Relaxed surfaces of Ni17B8 (Fm-3m)

Miller indices refer to the conventional cell with roughly a = 9.7 Å. A slab's termination, or an adsorbate's site, needn't be the most stable one. Unless it was free, the lattice is the bulk crystal's, which may come from another functional.

A (111) slab (32 B and 68 Ni atoms), relaxed in RPBE:
100
Lattice="7.0326 0 0 0 12.1808 0 0 0 25.4642" pbc="T T F"
Ni 0 0.025 6.794
Ni 3.516 2.051 7.789
Ni 1.76 5.102 7.837
Ni 5.272 5.102 7.837
Ni 0 8.106 7.829
Ni 3.516 8.086 7.838
Ni 0 2.109 7.865
Ni 1.793 11.114 7.867
Ni 5.24 11.114 7.867
B 1.751 1.023 8.425
B 5.282 1.023 8.425
B 0 4.117 8.443
B 3.516 10.087 8.437
B 3.516 4.075 8.49
B 1.758 7.093 8.514
B 5.275 7.093 8.514
B 0 10.137 8.46
Ni 3.516 0.047 9.132
Ni 1.794 3.058 9.15
Ni 5.238 3.058 9.15
Ni 0 0.003 9.174
Ni 0 6.107 9.181
Ni 3.516 6.084 9.192
Ni 1.747 9.093 9.174
Ni 5.286 9.093 9.174
Ni 0 4.034 10.474
Ni 3.516 10.183 10.453
Ni 1.767 1.033 10.553
Ni 5.265 1.033 10.553
Ni 3.516 4.037 10.599
Ni 1.738 7.103 10.615
Ni 5.294 7.103 10.615
Ni 0 10.14 10.571
B 0 0.008 11.232
B 1.735 3.047 11.305
B 5.298 3.047 11.305
B 0 6.049 11.325
B 3.516 6.082 11.261
B 1.786 9.164 11.315
B 5.247 9.164 11.315
B 3.516 12.167 11.292
Ni 3.516 2.016 11.944
Ni 0 1.9 11.987
Ni 1.86 5.117 11.988
Ni 5.173 5.117 11.988
Ni 3.516 8.003 11.985
Ni 0 8.135 11.965
Ni 1.646 11.249 11.986
Ni 5.386 11.249 11.986
Ni 0 4.049 12.749
Ni 3.516 10.162 12.715
Ni 0 0.014 13.52
Ni 3.516 0.13 13.477
Ni 1.87 2.962 13.478
Ni 5.163 2.962 13.478
Ni 3.516 6.075 13.499
Ni 0 6.208 13.479
Ni 1.656 9.094 13.476
Ni 5.376 9.094 13.476
B 1.73 5.047 14.15
B 5.302 5.047 14.15
B 3.516 8.162 14.14
B 0 2.044 14.172
B 3.516 2.022 14.233
B 0 8.129 14.203
B 1.781 11.164 14.16
B 5.251 11.164 14.16
Ni 1.778 7.108 14.849
Ni 5.255 7.108 14.849
Ni 1.749 0.997 14.911
Ni 5.284 0.997 14.911
Ni 3.516 4.071 14.893
Ni 0 10.174 14.865
Ni 0 4.028 15.011
Ni 3.516 10.177 14.99
Ni 0 1.984 16.332
Ni 3.516 2.027 16.29
Ni 1.77 5.118 16.29
Ni 5.263 5.118 16.29
Ni 0 8.126 16.272
Ni 3.516 8.104 16.283
Ni 1.722 11.153 16.314
Ni 5.311 11.153 16.314
B 1.758 7.118 16.95
B 5.274 7.118 16.95
B 1.765 1.007 17.039
B 5.267 1.007 17.039
B 0 4.124 17.027
B 3.516 4.074 17.004
B 0 10.136 16.974
B 3.516 10.094 17.021
Ni 1.723 3.097 17.597
Ni 5.309 3.097 17.597
Ni 0 6.125 17.626
Ni 3.516 6.105 17.636
Ni 1.756 9.109 17.627
Ni 5.277 9.109 17.627
Ni 3.516 12.102 17.599
Ni 0 12.16 17.675
Ni 3.516 2.005 18.67

A (111) slab with C added as an adsorbate (32 B, 1 C and 68 Ni atoms), relaxed in RPBE with the first 75 atoms held:
101
Lattice="7.0326 0 0 0 12.1808 0 0 0 25.4642" pbc="T T F"
Ni 0 0.025 5.544
Ni 3.516 2.051 6.539
Ni 0 2.109 6.615
Ni 1.76 5.102 6.587
Ni 5.272 5.102 6.587
Ni 0 8.106 6.579
Ni 3.516 8.086 6.588
Ni 1.793 11.114 6.617
Ni 5.24 11.114 6.617
B 1.751 1.023 7.175
B 5.282 1.023 7.175
B 0 4.117 7.193
B 3.516 4.075 7.24
B 0 10.137 7.21
B 3.516 10.087 7.187
B 1.758 7.093 7.264
B 5.275 7.093 7.264
Ni 0 0.003 7.924
Ni 3.516 0.047 7.882
Ni 1.794 3.058 7.9
Ni 5.238 3.058 7.9
Ni 0 6.107 7.931
Ni 3.516 6.084 7.942
Ni 1.747 9.093 7.924
Ni 5.286 9.093 7.924
Ni 0 4.034 9.224
Ni 3.516 10.183 9.203
Ni 1.767 1.033 9.303
Ni 5.265 1.033 9.303
Ni 3.516 4.037 9.349
Ni 0 10.14 9.321
Ni 1.738 7.103 9.365
Ni 5.294 7.103 9.365
B 0 0.008 9.982
B 3.516 6.082 10.011
B 3.516 12.167 10.042
B 1.735 3.047 10.055
B 5.298 3.047 10.055
B 0 6.049 10.075
B 1.786 9.164 10.065
B 5.247 9.164 10.065
Ni 0 1.9 10.737
Ni 3.516 2.016 10.694
Ni 1.86 5.117 10.738
Ni 5.173 5.117 10.738
Ni 3.516 8.003 10.735
Ni 0 8.135 10.715
Ni 1.646 11.249 10.736
Ni 5.386 11.249 10.736
Ni 0 4.049 11.499
Ni 3.516 10.162 11.465
Ni 3.516 0.13 12.227
Ni 1.87 2.962 12.228
Ni 5.163 2.962 12.228
Ni 3.516 6.075 12.249
Ni 0 6.208 12.229
Ni 1.656 9.094 12.226
Ni 5.376 9.094 12.226
Ni 0 0.014 12.27
B 0 2.044 12.922
B 1.73 5.047 12.9
B 5.302 5.047 12.9
B 3.516 8.162 12.89
B 1.781 11.164 12.91
B 5.251 11.164 12.91
B 3.516 2.022 12.983
B 0 8.129 12.953
Ni 3.516 4.071 13.643
Ni 1.778 7.108 13.599
Ni 5.255 7.108 13.599
Ni 0 10.174 13.615
Ni 1.749 0.997 13.661
Ni 5.284 0.997 13.661
Ni 3.516 10.177 13.74
Ni 0 4.028 13.761
Ni 5.284 5.181 15
Ni 3.512 8.085 15.022
Ni 7.031 8.113 15.021
Ni 1.662 11.111 15.046
Ni 3.606 2.055 15.113
Ni 1.776 5.103 15.064
Ni 5.293 11.12 15.06
Ni 0.023 2.014 15.157
B 3.573 4.188 15.686
B 1.756 7.106 15.708
B 5.285 7.132 15.703
B 7.007 10.092 15.728
B 1.666 0.915 15.847
B 5.35 0.958 15.779
B 0.055 4.158 15.777
B 3.502 9.986 15.76
Ni 3.439 11.935 16.325
Ni 5.367 3.28 16.365
Ni 0.008 6.123 16.396
Ni 3.537 6.128 16.396
Ni 1.748 9.073 16.387
Ni 5.271 9.087 16.39
Ni 1.875 3.097 16.465
Ni 6.962 12.101 16.472
C 2.748 1.459 16.901
Ni 4.478 1.481 17.539

A (111) slab with C added as an adsorbate (32 B, 1 C and 68 Ni atoms), relaxed in RPBE with the first 75 atoms held:
101
Lattice="7.0326 0 0 0 12.1808 0 0 0 25.4642" pbc="T T F"
Ni 0 0.025 5.544
Ni 3.516 2.051 6.539
Ni 0 2.109 6.615
Ni 1.76 5.102 6.587
Ni 5.272 5.102 6.587
Ni 0 8.106 6.579
Ni 3.516 8.086 6.588
Ni 1.793 11.114 6.617
Ni 5.24 11.114 6.617
B 1.751 1.023 7.175
B 5.282 1.023 7.175
B 0 4.117 7.193
B 3.516 4.075 7.24
B 0 10.137 7.21
B 3.516 10.087 7.187
B 1.758 7.093 7.264
B 5.275 7.093 7.264
Ni 0 0.003 7.924
Ni 3.516 0.047 7.882
Ni 1.794 3.058 7.9
Ni 5.238 3.058 7.9
Ni 0 6.107 7.931
Ni 3.516 6.084 7.942
Ni 1.747 9.093 7.924
Ni 5.286 9.093 7.924
Ni 0 4.034 9.224
Ni 3.516 10.183 9.203
Ni 1.767 1.033 9.303
Ni 5.265 1.033 9.303
Ni 3.516 4.037 9.349
Ni 0 10.14 9.321
Ni 1.738 7.103 9.365
Ni 5.294 7.103 9.365
B 0 0.008 9.982
B 3.516 6.082 10.011
B 3.516 12.167 10.042
B 1.735 3.047 10.055
B 5.298 3.047 10.055
B 0 6.049 10.075
B 1.786 9.164 10.065
B 5.247 9.164 10.065
Ni 0 1.9 10.737
Ni 3.516 2.016 10.694
Ni 1.86 5.117 10.738
Ni 5.173 5.117 10.738
Ni 3.516 8.003 10.735
Ni 0 8.135 10.715
Ni 1.646 11.249 10.736
Ni 5.386 11.249 10.736
Ni 0 4.049 11.499
Ni 3.516 10.162 11.465
Ni 3.516 0.13 12.227
Ni 1.87 2.962 12.228
Ni 5.163 2.962 12.228
Ni 3.516 6.075 12.249
Ni 0 6.208 12.229
Ni 1.656 9.094 12.226
Ni 5.376 9.094 12.226
Ni 0 0.014 12.27
B 0 2.044 12.922
B 1.73 5.047 12.9
B 5.302 5.047 12.9
B 3.516 8.162 12.89
B 1.781 11.164 12.91
B 5.251 11.164 12.91
B 3.516 2.022 12.983
B 0 8.129 12.953
Ni 3.516 4.071 13.643
Ni 1.778 7.108 13.599
Ni 5.255 7.108 13.599
Ni 0 10.174 13.615
Ni 1.749 0.997 13.661
Ni 5.284 0.997 13.661
Ni 3.516 10.177 13.74
Ni 0 4.028 13.761
Ni 3.592 1.978 15.038
Ni 5.097 5.262 15.045
Ni 3.488 8.156 15.031
Ni 7.019 8.199 14.992
Ni 0.085 1.769 15.147
Ni 1.739 11.108 15.063
Ni 5.3 11.129 15.057
Ni 1.715 5.016 15.241
B 5.287 0.9 15.699
B 3.5 4.046 15.737
B 1.732 7.16 15.716
B 5.191 7.275 15.694
B 7.032 10.116 15.741
B 1.827 0.828 15.766
C 6.684 4.688 15.76
B 3.494 10.117 15.791
B 0.464 3.461 15.99
Ni 5.363 3.187 16.23
Ni 3.419 6.215 16.426
Ni 6.91 6.387 16.426
Ni 1.73 9.098 16.423
Ni 5.259 9.156 16.426
Ni 3.503 12.089 16.427
Ni 0.023 11.992 16.529
Ni 2.089 2.718 16.605
Ni 5.234 1.193 17.535

A (111) slab (32 B and 68 Ni atoms), relaxed in RPBE with the first 75 atoms held:
100
Lattice="7.0326 0 0 0 12.1808 0 0 0 25.4642" pbc="T T F"
Ni 0 0.025 5.544
Ni 3.516 2.051 6.539
Ni 0 2.109 6.615
Ni 1.76 5.102 6.587
Ni 5.272 5.102 6.587
Ni 0 8.106 6.579
Ni 3.516 8.086 6.588
Ni 1.793 11.114 6.617
Ni 5.24 11.114 6.617
B 1.751 1.023 7.175
B 5.282 1.023 7.175
B 0 4.117 7.193
B 3.516 4.075 7.24
B 0 10.137 7.21
B 3.516 10.087 7.187
B 1.758 7.093 7.264
B 5.275 7.093 7.264
Ni 0 0.003 7.924
Ni 3.516 0.047 7.882
Ni 1.794 3.058 7.9
Ni 5.238 3.058 7.9
Ni 0 6.107 7.931
Ni 3.516 6.084 7.942
Ni 1.747 9.093 7.924
Ni 5.286 9.093 7.924
Ni 0 4.034 9.224
Ni 3.516 10.183 9.203
Ni 1.767 1.033 9.303
Ni 5.265 1.033 9.303
Ni 3.516 4.037 9.349
Ni 0 10.14 9.321
Ni 1.738 7.103 9.365
Ni 5.294 7.103 9.365
B 0 0.008 9.982
B 3.516 6.082 10.011
B 3.516 12.167 10.042
B 1.735 3.047 10.055
B 5.298 3.047 10.055
B 0 6.049 10.075
B 1.786 9.164 10.065
B 5.247 9.164 10.065
Ni 0 1.9 10.737
Ni 3.516 2.016 10.694
Ni 1.86 5.117 10.738
Ni 5.173 5.117 10.738
Ni 3.516 8.003 10.735
Ni 0 8.135 10.715
Ni 1.646 11.249 10.736
Ni 5.386 11.249 10.736
Ni 0 4.049 11.499
Ni 3.516 10.162 11.465
Ni 3.516 0.13 12.227
Ni 1.87 2.962 12.228
Ni 5.163 2.962 12.228
Ni 3.516 6.075 12.249
Ni 0 6.208 12.229
Ni 1.656 9.094 12.226
Ni 5.376 9.094 12.226
Ni 0 0.014 12.27
B 0 2.044 12.922
B 1.73 5.047 12.9
B 5.302 5.047 12.9
B 3.516 8.162 12.89
B 1.781 11.164 12.91
B 5.251 11.164 12.91
B 3.516 2.022 12.983
B 0 8.129 12.953
Ni 3.516 4.071 13.643
Ni 1.778 7.108 13.599
Ni 5.255 7.108 13.599
Ni 0 10.174 13.615
Ni 1.749 0.997 13.661
Ni 5.284 0.997 13.661
Ni 3.516 10.177 13.74
Ni 0 4.028 13.761
Ni 1.769 5.103 15.046
Ni 5.263 5.122 15.031
Ni 3.516 8.112 15.033
Ni 7.031 8.121 15.027
Ni 0.006 2 15.108
Ni 3.511 2.034 15.091
Ni 1.734 11.141 15.051
Ni 5.296 11.148 15.08
B 1.756 0.996 15.741
B 5.273 0.998 15.707
B 3.512 4.097 15.719
B 1.76 7.111 15.697
B 5.272 7.119 15.697
B 0.006 10.122 15.717
B 0.009 4.094 15.786
B 3.507 10.118 15.775
Ni 1.755 3.079 16.392
Ni 5.277 3.146 16.391
Ni 0.001 6.109 16.377
Ni 3.515 6.111 16.383
Ni 1.756 9.107 16.381
Ni 5.273 9.111 16.386
Ni 0.047 12.125 16.43
Ni 3.465 12.126 16.395
Ni 5.255 1.058 17.584
